Relaxed surfaces of Sc2CoAsI2 (P3m1)

Miller indices refer to the conventional cell with roughly a = 4.1 Å, c = 10.3 Å. A slab's termination, or an adsorbate's site, needn't be the most stable one. Unless it was free, the lattice is the bulk crystal's, which may come from another functional.

A (0001) slab (2 As, 2 Co, 4 I and 4 Sc atoms), relaxed in r2SCAN+rVV10 with the first 4 atoms held:
12
Lattice="4.0977 0 0 -2.0488 3.5487 0 0 0 32.106" pbc="T T F"
Sc 0 0 12.499
I 0 2.366 14.313
I 0 0 17.793
Sc 0 2.366 19.625
I 0 0 7.446
Sc 0 2.366 9.281
Co 0 0 10.254
As 2.049 1.183 10.84
Co 0 0 20.596
As 2.049 1.183 21.183
Sc 0 0 22.842
I 0 2.366 24.656

A (11-20) slab (6 As, 6 Co, 12 I and 12 Sc atoms), relaxed in r2SCAN+rVV10 with the first 12 atoms held:
36
Lattice="7.0974 0 0 0 10.3428 0 0 0 25.1441" pbc="T T F"
I 0 1.748 11.548
Sc 2.366 3.581 11.548
Co 0 4.551 11.548
As 4.732 5.14 11.548
Sc 0 6.797 11.548
I 2.366 8.611 11.548
I 3.549 1.748 13.596
Sc 5.914 3.581 13.596
Co 3.549 4.551 13.596
As 1.183 5.14 13.596
Sc 3.549 6.797 13.596
I 5.914 8.611 13.596
I 0.677 3.633 5.29
I 2.201 8.336 7.129
Sc 2.552 3.89 7.368
Co 0.036 4.555 7.53
As 4.789 5.217 7.494
Sc 7.016 6.719 7.791
I 3.499 1.806 9.22
Sc 3.531 6.865 9.388
Sc 5.905 3.635 9.49
As 1.199 5.098 9.531
Co 3.535 4.607 9.558
I 5.862 8.728 9.557
Co 7.084 4.607 15.586
As 4.747 5.098 15.614
I 2.313 8.728 15.587
Sc 2.356 3.635 15.654
Sc 7.079 6.865 15.756
I 7.048 1.806 15.924
Sc 3.467 6.719 17.353
Co 3.585 4.555 17.614
As 1.24 5.217 17.651
Sc 6.101 3.89 17.777
I 5.75 8.336 18.015
I 4.226 3.633 19.854

A (10-14) slab (5 As, 5 Co, 10 I and 10 Sc atoms), relaxed in r2SCAN+rVV10 with the first 18 atoms held:
30
Lattice="4.0977 0 0 0 17.5631 0 0 0 29.5027" pbc="T T F"
I 0 12.856 11.63
Sc 0 15.848 11.717
Co 2.049 17.375 11.805
Sc 2.049 1.135 13.621
I 2.049 4.115 13.694
I 2.049 9.988 13.719
As 2.049 15.81 13.674
Sc 2.049 12.98 13.807
Co 0 14.507 13.895
Sc 0 15.83 15.711
I 0 1.247 15.783
I 0 7.12 15.809
As 0 12.942 15.764
Sc 0 10.111 15.897
Co 2.049 11.639 15.985
Sc 2.049 12.962 17.8
As 2.049 10.074 17.854
I 2.049 15.942 17.873
I 0 1.144 7.383
Sc 2.049 1.042 9.444
I 2.049 15.654 9.54
Co 0 2.664 9.668
As 2.049 3.745 9.743
As 0 1.078 11.517
Sc 0 3.882 11.566
Co 0 8.747 17.99
Sc 2.049 7.397 18.148
Sc 0 9.958 19.884
I 0 12.951 19.996
I 2.049 9.087 21.75

A (01-13) slab (5 As, 5 Co, 10 I and 10 Sc atoms), relaxed in r2SCAN+rVV10 with the first 10 atoms held:
30
Lattice="4.0977 0 0 -2.0488 14.8429 0 0 0 26.8788" pbc="T T F"
I 0 1.218 11.548
Co 2.049 5.717 12.01
I 2.049 11.939 12.396
Sc 0 9.827 12.872
As 2.049 7.823 13.237
Sc 0 5.889 13.531
I 2.049 3.763 14.021
Co 0 8.262 14.483
I 0 14.485 14.868
Sc 2.049 12.372 15.345
I 2.049 6.821 7.373
Sc 0 4.749 8.059
As 2.049 2.835 8.303
I 0 13.707 8.532
Sc 0 0.948 8.569
Co 0 3.149 9.64
I 0 9.393 9.908
Sc 2.049 7.287 10.39
As 0 5.29 10.795
Sc 2.049 3.342 11.11
As 0 10.362 15.694
Sc 2.049 8.437 16.019
I 0 6.319 16.521
Co 2.049 10.797 16.923
Sc 0 14.801 17.727
I 0 2.013 18.068
As 2.049 12.902 18.229
Sc 0 11.023 18.419
I 2.049 8.956 19.089
Co 0 13.24 19.256
